Relaxed structures from a DFT study of these cases:
- Al on Si's site in Mo3Si (Pm-3n)
- Al on Mo's site in Mo3Si (Pm-3n)

They can include metastable forms and reference structures, such as a clean host or a free molecule. Learned potentials proposed many of the starting structures, and made any amorphous part.

A periodic cell (AlMo162Si53), relaxed in r2SCAN:
216
Lattice="14.6531 0 0 0 14.6531 0 0 0 14.6531" pbc="T T T"
Al 0 0 0
Si 4.893 0 0
Si 9.76 0 0
Mo 3.664 2.443 0
Mo 6.106 2.443 0
Mo 8.547 2.443 0
Mo 10.989 2.443 0
Mo 1.224 2.463 0
Mo 13.429 2.463 0
Si 0 4.893 0
Si 4.885 4.885 0
Si 9.768 4.885 0
Mo 1.223 7.327 0
Mo 3.665 7.327 0
Mo 6.106 7.327 0
Mo 8.547 7.327 0
Mo 10.988 7.327 0
Mo 13.43 7.327 0
Si 0 9.76 0
Si 4.885 9.768 0
Si 9.768 9.768 0
Mo 1.224 12.19 0
Mo 3.664 12.21 0
Mo 6.106 12.21 0
Mo 8.547 12.21 0
Mo 10.989 12.21 0
Mo 13.429 12.19 0
Mo 2.463 0 1.224
Mo 7.327 0 1.223
Mo 12.19 0 1.224
Mo 2.444 4.888 1.222
Mo 7.327 4.885 1.221
Mo 12.209 4.888 1.222
Mo 2.444 9.765 1.222
Mo 7.327 9.768 1.221
Mo 12.209 9.765 1.222
Mo 4.888 1.222 2.444
Mo 9.765 1.222 2.444
Si 2.442 2.442 2.442
Si 7.327 2.443 2.443
Si 12.212 2.442 2.442
Mo 0 3.664 2.443
Mo 4.885 3.664 2.443
Mo 9.768 3.664 2.443
Mo 0 6.106 2.443
Mo 4.885 6.106 2.443
Mo 9.768 6.106 2.443
Si 2.443 7.327 2.443
Si 7.327 7.327 2.443
Si 12.21 7.327 2.443
Mo 0 8.547 2.443
Mo 4.885 8.547 2.443
Mo 9.768 8.547 2.443
Mo 0 10.989 2.443
Mo 4.885 10.989 2.443
Mo 9.768 10.989 2.443
Si 2.442 12.212 2.442
Si 7.327 12.21 2.443
Si 12.212 12.212 2.442
Mo 4.888 13.431 2.444
Mo 9.765 13.431 2.444
Mo 0 1.224 2.463
Mo 0 13.429 2.463
Mo 2.443 0 3.664
Mo 7.327 0 3.665
Mo 12.21 0 3.664
Mo 2.443 4.885 3.664
Mo 7.327 4.884 3.664
Mo 12.21 4.885 3.664
Mo 2.443 9.768 3.664
Mo 7.327 9.769 3.664
Mo 12.21 9.768 3.664
Si 0 0 4.893
Si 4.885 0 4.885
Si 9.768 0 4.885
Mo 1.222 2.444 4.888
Mo 3.664 2.443 4.885
Mo 6.106 2.443 4.885
Mo 8.547 2.443 4.885
Mo 10.989 2.443 4.885
Mo 13.431 2.444 4.888
Si 0 4.885 4.885
Si 4.885 4.885 4.885
Si 9.769 4.885 4.885
Mo 1.221 7.327 4.885
Mo 3.664 7.327 4.884
Mo 6.106 7.327 4.885
Mo 8.547 7.327 4.885
Mo 10.989 7.327 4.884
Mo 13.432 7.327 4.885
Si 0 9.768 4.885
Si 4.885 9.769 4.885
Si 9.769 9.769 4.885
Mo 1.222 12.209 4.888
Mo 3.664 12.21 4.885
Mo 6.106 12.21 4.885
Mo 8.547 12.21 4.885
Mo 10.989 12.21 4.885
Mo 13.431 12.209 4.888
Mo 2.443 0 6.106
Mo 7.327 0 6.106
Mo 12.21 0 6.106
Mo 2.443 4.885 6.106
Mo 7.327 4.885 6.106
Mo 12.21 4.885 6.106
Mo 2.443 9.768 6.106
Mo 7.327 9.768 6.106
Mo 12.21 9.768 6.106
Mo 0 1.223 7.327
Mo 4.885 1.221 7.327
Mo 9.768 1.221 7.327
Si 2.443 2.443 7.327
Si 7.327 2.443 7.327
Si 12.21 2.443 7.327
Mo 0 3.665 7.327
Mo 4.884 3.664 7.327
Mo 9.769 3.664 7.327
Mo 0 6.106 7.327
Mo 4.885 6.106 7.327
Mo 9.768 6.106 7.327
Si 2.443 7.327 7.327
Si 7.327 7.327 7.327
Si 12.21 7.327 7.327
Mo 0 8.547 7.327
Mo 4.885 8.547 7.327
Mo 9.768 8.547 7.327
Mo 0 10.988 7.327
Mo 4.884 10.989 7.327
Mo 9.769 10.989 7.327
Si 2.443 12.21 7.327
Si 7.327 12.21 7.327
Si 12.21 12.21 7.327
Mo 0 13.43 7.327
Mo 4.885 13.432 7.327
Mo 9.768 13.432 7.327
Mo 2.443 0 8.547
Mo 7.327 0 8.547
Mo 12.21 0 8.547
Mo 2.443 4.885 8.547
Mo 7.327 4.885 8.547
Mo 12.21 4.885 8.547
Mo 2.443 9.768 8.547
Mo 7.327 9.768 8.547
Mo 12.21 9.768 8.547
Si 0 0 9.76
Si 4.885 0 9.768
Si 9.768 0 9.768
Mo 1.222 2.444 9.765
Mo 3.664 2.443 9.768
Mo 6.106 2.443 9.768
Mo 8.547 2.443 9.768
Mo 10.989 2.443 9.768
Mo 13.431 2.444 9.765
Si 0 4.885 9.768
Si 4.885 4.885 9.769
Si 9.769 4.885 9.769
Mo 1.221 7.327 9.768
Mo 3.664 7.327 9.769
Mo 6.106 7.327 9.768
Mo 8.547 7.327 9.768
Mo 10.989 7.327 9.769
Mo 13.432 7.327 9.768
Si 0 9.768 9.768
Si 4.885 9.769 9.769
Si 9.769 9.769 9.769
Mo 1.222 12.209 9.765
Mo 3.664 12.21 9.768
Mo 6.106 12.21 9.768
Mo 8.547 12.21 9.768
Mo 10.989 12.21 9.768
Mo 13.431 12.209 9.765
Mo 2.443 0 10.989
Mo 7.327 0 10.988
Mo 12.21 0 10.989
Mo 2.443 4.885 10.989
Mo 7.327 4.884 10.989
Mo 12.21 4.885 10.989
Mo 2.443 9.768 10.989
Mo 7.327 9.769 10.989
Mo 12.21 9.768 10.989
Mo 0 1.224 12.19
Mo 4.888 1.222 12.209
Mo 9.765 1.222 12.209
Si 2.442 2.442 12.212
Si 7.327 2.443 12.21
Si 12.212 2.442 12.212
Mo 0 3.664 12.21
Mo 4.885 3.664 12.21
Mo 9.768 3.664 12.21
Mo 0 6.106 12.21
Mo 4.885 6.106 12.21
Mo 9.768 6.106 12.21
Si 2.443 7.327 12.21
Si 7.327 7.327 12.21
Si 12.21 7.327 12.21
Mo 0 8.547 12.21
Mo 4.885 8.547 12.21
Mo 9.768 8.547 12.21
Mo 0 10.989 12.21
Mo 4.885 10.989 12.21
Mo 9.768 10.989 12.21
Si 2.442 12.212 12.212
Si 7.327 12.21 12.21
Si 12.212 12.212 12.212
Mo 0 13.429 12.19
Mo 4.888 13.431 12.209
Mo 9.765 13.431 12.209
Mo 2.463 0 13.429
Mo 7.327 0 13.43
Mo 12.19 0 13.429
Mo 2.444 4.888 13.431
Mo 7.327 4.885 13.432
Mo 12.209 4.888 13.431
Mo 2.444 9.765 13.431
Mo 7.327 9.768 13.432
Mo 12.209 9.765 13.431

A periodic cell (AlMo161Si54), relaxed in r2SCAN:
216
Lattice="14.6531 0 0 0 14.6531 0 0 0 14.6531" pbc="T T T"
Si 0.004 0 0.006
Si 4.881 0 0.006
Mo 1.216 2.446 0.002
Mo 3.668 2.446 0.002
Mo 6.107 2.442 -0.001
Mo 8.548 2.44 0.002
Mo 10.99 2.44 0.002
Mo 13.43 2.442 -0.001
Si 0 4.885 0
Si 4.885 4.885 0
Si 9.769 4.883 0.001
Mo 1.222 7.327 0.001
Mo 3.662 7.327 0.001
Mo 6.105 7.327 0.002
Mo 8.548 7.327 0
Mo 10.99 7.327 0
Mo 13.432 7.327 0.002
Si 0 9.768 0
Si 4.885 9.768 0
Si 9.769 9.77 0.001
Mo 1.216 12.208 0.002
Mo 3.668 12.208 0.002
Mo 6.107 12.211 -0.001
Mo 8.548 12.213 0.002
Mo 10.99 12.213 0.002
Mo 13.43 12.211 -0.001
Mo 2.442 0 1.218
Mo 7.33 0 1.219
Mo 12.208 0 1.219
Mo 2.442 4.88 1.22
Mo 7.326 4.883 1.222
Mo 12.211 4.883 1.222
Mo 2.442 9.773 1.22
Mo 7.326 9.77 1.222
Mo 12.211 9.77 1.222
Mo 0.014 1.226 2.444
Mo 4.871 1.226 2.444
Mo 9.769 1.22 2.444
Si 2.442 2.418 2.442
Si 7.322 2.441 2.443
Si 12.215 2.441 2.443
Mo 4.888 3.672 2.444
Mo 9.769 3.662 2.442
Mo 14.649 3.672 2.444
Mo 0.001 6.107 2.442
Mo 4.883 6.107 2.442
Mo 9.769 6.105 2.442
Si 2.442 7.327 2.442
Si 7.326 7.327 2.443
Si 12.211 7.327 2.443
Mo 0.001 8.546 2.442
Mo 4.883 8.546 2.442
Mo 9.769 8.548 2.442
Mo 4.888 10.981 2.444
Mo 9.769 10.991 2.442
Mo 14.649 10.981 2.444
Si 2.442 12.235 2.442
Si 7.322 12.212 2.443
Si 12.215 12.212 2.443
Mo 0.014 13.428 2.444
Mo 4.871 13.428 2.444
Mo 9.769 13.433 2.444
Al 2.442 0 3.663
Mo 7.318 0 3.659
Mo 12.22 0 3.659
Mo 2.442 4.875 3.668
Mo 7.327 4.885 3.663
Mo 12.21 4.885 3.663
Mo 2.442 9.778 3.668
Mo 7.327 9.768 3.663
Mo 12.21 9.768 3.663
Si 0.024 0 4.885
Si 4.86 0 4.885
Si 9.769 0 4.885
Mo 1.217 2.428 4.882
Mo 3.668 2.428 4.882
Mo 6.114 2.446 4.883
Mo 8.549 2.441 4.884
Mo 10.988 2.441 4.884
Mo 13.424 2.446 4.883
Si 0.001 4.88 4.883
Si 4.883 4.88 4.883
Si 9.769 4.884 4.884
Mo 1.222 7.327 4.882
Mo 3.662 7.327 4.882
Mo 6.105 7.327 4.885
Mo 8.547 7.327 4.884
Mo 10.99 7.327 4.884
Mo 13.433 7.327 4.885
Si 0.001 9.773 4.883
Si 4.883 9.773 4.883
Si 9.769 9.769 4.884
Mo 1.217 12.225 4.882
Mo 3.668 12.225 4.882
Mo 6.114 12.207 4.883
Mo 8.549 12.212 4.884
Mo 10.988 12.212 4.884
Mo 13.424 12.207 4.883
Mo 2.442 0 6.108
Mo 7.322 0 6.106
Mo 12.215 0 6.106
Mo 2.442 4.888 6.107
Mo 7.326 4.884 6.105
Mo 12.212 4.884 6.105
Mo 2.442 9.765 6.107
Mo 7.326 9.769 6.105
Mo 12.212 9.769 6.105
Mo 4.888 1.226 7.324
Mo 9.769 1.22 7.325
Mo 14.65 1.226 7.324
Si 2.442 2.438 7.32
Si 7.327 2.442 7.327
Si 12.21 2.442 7.327
Mo 0 3.665 7.327
Mo 4.884 3.665 7.327
Mo 9.769 3.663 7.325
Mo 0.002 6.105 7.325
Mo 4.883 6.105 7.325
Mo 9.769 6.106 7.326
Si 2.442 7.327 7.328
Si 7.325 7.327 7.326
Si 12.212 7.327 7.326
Mo 0.002 8.548 7.325
Mo 4.883 8.548 7.325
Mo 9.769 8.548 7.326
Mo 0 10.988 7.327
Mo 4.884 10.988 7.327
Mo 9.769 10.99 7.325
Si 2.442 12.215 7.32
Si 7.327 12.211 7.327
Si 12.21 12.211 7.327
Mo 4.888 13.427 7.324
Mo 9.769 13.433 7.325
Mo 14.65 13.427 7.324
Mo 2.442 0 8.538
Mo 7.331 0 8.547
Mo 12.206 0 8.547
Mo 2.442 4.883 8.549
Mo 7.327 4.885 8.547
Mo 12.21 4.885 8.547
Mo 2.442 9.77 8.549
Mo 7.327 9.768 8.547
Mo 12.21 9.768 8.547
Si 0.003 0 9.764
Si 4.881 0 9.764
Si 9.769 0 9.77
Mo 1.221 2.441 9.768
Mo 3.663 2.441 9.768
Mo 6.105 2.441 9.768
Mo 8.547 2.442 9.768
Mo 10.99 2.442 9.768
Mo 13.432 2.441 9.768
Si -0.001 4.884 9.769
Si 4.885 4.884 9.769
Si 9.769 4.884 9.769
Mo 1.221 7.327 9.769
Mo 3.664 7.327 9.769
Mo 6.105 7.327 9.767
Mo 8.548 7.327 9.769
Mo 10.989 7.327 9.769
Mo 13.432 7.327 9.767
Si -0.001 9.769 9.769
Si 4.885 9.769 9.769
Si 9.769 9.769 9.769
Mo 1.221 12.212 9.768
Mo 3.663 12.212 9.768
Mo 6.105 12.212 9.768
Mo 8.547 12.211 9.768
Mo 10.99 12.211 9.768
Mo 13.432 12.212 9.768
Mo 2.442 0 10.99
Mo 7.326 0 10.991
Mo 12.211 0 10.991
Mo 2.442 4.884 10.989
Mo 7.327 4.885 10.99
Mo 12.21 4.885 10.99
Mo 2.442 9.769 10.989
Mo 7.327 9.768 10.99
Mo 12.21 9.768 10.99
Mo 0.001 1.221 12.212
Mo 4.883 1.221 12.212
Mo 9.769 1.222 12.21
Si 2.442 2.439 12.216
Si 7.326 2.443 12.211
Si 12.211 2.443 12.211
Mo 0.001 3.663 12.211
Mo 4.883 3.663 12.211
Mo 9.769 3.663 12.212
Mo 0 6.105 12.211
Mo 4.884 6.105 12.211
Mo 9.769 6.106 12.211
Si 2.442 7.327 12.21
Si 7.326 7.327 12.211
Si 12.212 7.327 12.211
Mo 0 8.548 12.211
Mo 4.884 8.548 12.211
Mo 9.769 8.547 12.211
Mo 0.001 10.99 12.211
Mo 4.883 10.99 12.211
Mo 9.769 10.99 12.212
Si 2.442 12.214 12.216
Si 7.326 12.21 12.211
Si 12.211 12.21 12.211
Mo 0.001 13.432 12.212
Mo 4.883 13.432 12.212
Mo 9.769 13.431 12.21
Mo 2.442 0 13.442
Mo 7.325 0 13.43
Mo 12.212 0 13.43
Mo 2.442 4.889 13.433
Mo 7.327 4.885 13.432
Mo 12.21 4.885 13.432
Mo 2.442 9.764 13.433
Mo 7.327 9.768 13.432
Mo 12.21 9.768 13.432
Si 9.769 0 14.651
